Relaxed crystal structures

Li2MnO3 (Immm), relaxed in r2SCAN:
{"group": "Immm", "cell": {"a": 2.829, "b": 8.801, "c": 3.838}, "sites": [["Mn", "2a", 0, 0, 0], ["Li", "4g", 0, 0.3327, 0], ["O", "2c", 0.5, 0.5, 0], ["O", "4h", 0, 0.355, 0.5]]}

LiAlO2 (P4/nmm), relaxed in r2SCAN:
{"group": "P4/nmm", "origin": 2, "cell": {"a": 2.843, "c": 8.096}, "sites": [["Al", "2c", 0.25, 0.25, 0.144], ["O", "2c", 0.25, 0.25, 0.3514], ["Li", "2c", 0.25, 0.25, 0.5923], ["O", "2c", 0.25, 0.25, 0.9033]]}

LiAlO2 (C2/m), relaxed in r2SCAN:
{"group": "C2/m", "cell": {"a": 9.267, "b": 2.816, "c": 4.854, "beta": 102.88}, "sites": [["Al", "4i", 0.1209, 0, 0.8558], ["Li", "4i", 0.1308, 0.5, 0.3863], ["O", "2b", 0, 0.5, 0], ["O", "2c", 0, 0, 0.5], ["O", "4i", 0.2591, 0, 0.2193]]}

LiAlO2 (P2/m), relaxed in r2SCAN:
{"group": "P2/m", "cell": {"a": 6.82, "b": 2.809, "c": 4.882, "beta": 92.52}, "sites": [["Al", "1a", 0, 0, 0], ["Al", "2n", 0.3415, 0.5, 0.1861], ["Li", "1f", 0, 0.5, 0.5], ["Li", "2m", 0.3233, 0, 0.6606], ["O", "2m", 0.1804, 0, 0.3051], ["O", "2n", 0.1584, 0.5, 0.8661], ["O", "1d", 0.5, 0, 0], ["O", "1h", 0.5, 0.5, 0.5]]}
